Relaxed structures: Ra2ZnTeO6

One point defect at a time was put into Ra2ZnTeO6: Ra vacancy; Li interstitial. The perfect cell has 30 atoms. Its lattice was held, and the atoms relaxed.

Ra2ZnTeO6 (Fm-3m), relaxed in PBEsol (VASP):
{"group": "Fm-3m", "cell": {"a": 8.242}, "sites": [["O", "24e", 0, 0, 0.2618], ["Ra", "8c", 0.25, 0.25, 0.25], ["Te", "4b", 0, 0, 0.5], ["Zn", "4a", 0, 0, 0]]}

A neutral Ra vacancy in Ra2ZnTeO6 (Fm-3m), 30-atom cell, spin-polarized, relaxed in r2SCAN (VASP):
{"group": "I-4m2", "cell": {"a": 5.856, "c": 24.843}, "sites": [["O", "4e", 0, 0, 0.0893], ["O", "4e", 0, 0, 0.2456], ["O", "4e", 0, 0, 0.4219], ["O", "8g", 0.2369, 0.2369, 0.5], ["O", "16j", 0.2298, 0.2393, 0.166], ["Ra", "2c", 0, 0.5, 0.25], ["Ra", "4f", 0, 0.5, 0.0822], ["Ra", "4f", 0, 0.5, 0.5862], ["Te", "2b", 0, 0, 0.5], ["Te", "4e", 0, 0, 0.1686], ["Zn", "2a", 0, 0, 0], ["Zn", "4e", 0, 0, 0.3263]]}

A neutral Ra vacancy in Ra2ZnTeO6 (Fm-3m), 30-atom cell, spin-polarized, relaxed in PBEsol (VASP):
{"group": "I-4m2", "cell": {"a": 5.828, "c": 24.726}, "sites": [["O", "4e", 0, 0, 0.0881], ["O", "4e", 0, 0, 0.2461], ["O", "4e", 0, 0, 0.421], ["O", "8g", 0.2389, 0.2389, 0.5], ["O", "16j", 0.2317, 0.2429, 0.1652], ["Ra", "2c", 0, 0.5, 0.25], ["Ra", "4f", 0, 0.5, 0.0823], ["Ra", "4f", 0, 0.5, 0.5862], ["Te", "2b", 0, 0, 0.5], ["Te", "4e", 0, 0, 0.1685], ["Zn", "2a", 0, 0, 0], ["Zn", "4e", 0, 0, 0.3271]]}

A neutral Li interstitial in Ra2ZnTeO6 (Fm-3m), 30-atom cell, relaxed in r2SCAN (VASP):
{"group": "C2/m", "cell": {"a": 8.281, "b": 8.281, "c": 13.093, "beta": 108.43}, "sites": [["Li", "2d", 0, 0.5, 0.5], ["O", "4g", 0, 0.2376, 0], ["O", "4i", 0.0743, 0.5, 0.6568], ["O", "4i", 0.0767, 0.5, 0.1739], ["O", "4i", 0.0804, 0, 0.1588], ["O", "4i", 0.1019, 0, 0.6678], ["O", "4i", 0.2308, 0.5, 0.493], ["O", "4i", 0.237, 0, 0.9986], ["O", "8j", 0.1618, 0.2624, 0.3342], ["Ra", "4h", 0, 0.2117, 0.5], ["Ra", "8j", 0.1704, 0.248, 0.8351], ["Te", "2a", 0, 0, 0], ["Te", "4i", 0.157, 0.5, 0.3305], ["Zn", "2b", 0, 0.5, 0], ["Zn", "4i", 0.1675, 0, 0.3257]]}

A neutral Li interstitial in Ra2ZnTeO6 (Fm-3m), 30-atom cell, relaxed in PBEsol (VASP):
{"group": "C2/m", "cell": {"a": 8.242, "b": 8.242, "c": 13.032, "beta": 108.43}, "sites": [["Li", "2d", 0, 0.5, 0.5], ["O", "4g", 0, 0.2401, 0], ["O", "4i", 0.0757, 0.5, 0.6568], ["O", "4i", 0.0766, 0.5, 0.1723], ["O", "4i", 0.0808, 0, 0.1603], ["O", "4i", 0.0984, 0, 0.6678], ["O", "4i", 0.2323, 0.5, 0.4946], ["O", "4i", 0.2397, 0, 0.9989], ["O", "8j", 0.1628, 0.2602, 0.3345], ["Ra", "4h", 0, 0.211, 0.5], ["Ra", "8j", 0.1703, 0.2484, 0.8352], ["Te", "2a", 0, 0, 0], ["Te", "4i", 0.1574, 0.5, 0.3305], ["Zn", "2b", 0, 0.5, 0], ["Zn", "4i", 0.166, 0, 0.3265]]}
